Crystal record: Ra2SrCaBr8 (C2/m)

Ra2SrCaBr8 was built from RaSrBr4 (R-3m; itself a constructed crystal) by replacing 50% of the Sr by Ca in an ordered pattern.

Method
Structure relaxed by r2SCAN in a DFT program. Relaxed separately: the hybrid HSE06 and PBEsol.

Computing times, on virtual CPUs of a shared AMD EPYC server
Method | k-points | One run
r2SCAN | 5×5×3 | 2.2 min on 1 CPU
PBEsol | 5×5×3 | 1.7 min on 1 CPU
r2SCAN+D4 | 5×5×3 | 47 s on 2 CPUs
DSH | 3×3×2 | 2.4 min on 2 CPUs
HSE06 | 3×3×2 | 2.3 min on 2 CPUs
One run is the wall time to compute the 12-atom cell from scratch, at fixed geometry with those k-points, plus any analysis of its bands, orbitals and charges, which differs between methods. One run of DSH leaves out the run for its permittivity. Semilocal runs correct the energies, forces and stresses of HSE06 for a coarse k-mesh, and a single run's time leaves them out.

Spin-orbit coupling is left out of the properties listed below, though the crystal holds Ra. The formation energy's elemental references include the Br2 molecule. The HSE06 k-mesh is coarse, which can put its gap about 0.05 eV off.

Properties
Property | Method and value
Band gap (eV) | r2SCAN gives 4.61, HSE06 gives 5.09, PBEsol gives 3.96
Formation energy (eV/atom) | r2SCAN gives −2.510, HSE06 gives −2.347, PBEsol gives −2.258
Volume per atom (Å³) | r2SCAN gives 36.54, HSE06 gives 36.61, PBEsol gives 34.91
Mean static permittivity | PBEsol gives 13.0

In r2SCAN the gap is indirect; the valence edge is mainly Br p; the conduction edge is mainly Ra s and Br s. The hybrid DSH in a DFT program disagrees on the band gap, giving 6.64 eV.

Stability
At 0 K, r2SCAN finds a vibration that is very soft or unstable, though PBEsol finds no imaginary vibration at the zone centre.

Structure
The crystal is monoclinic (C2/m). Its primitive cell in extended XYZ format, in Å:
12
Lattice="-5.4182 0 0 -2.7091 1.5461 -8.6538 0 -9.3487 -0.0128" pbc="T T T"
Br -5.418 -3.08 -5.242
Br -2.709 -7.848 -5.239
Br -2.709 -4.629 -3.434
Br -5.418 -0.048 -3.418
Br -2.709 -1.57 -7.352
Br -5.418 -6.255 -7.463
Br -5.418 -6.222 -1.21
Br -2.709 -1.558 -1.308
Ca -2.709 -1.564 -4.33
Sr -5.418 -6.238 -4.336
Ra -5.418 -0.019 -0.014
Ra -5.418 -3.109 -8.646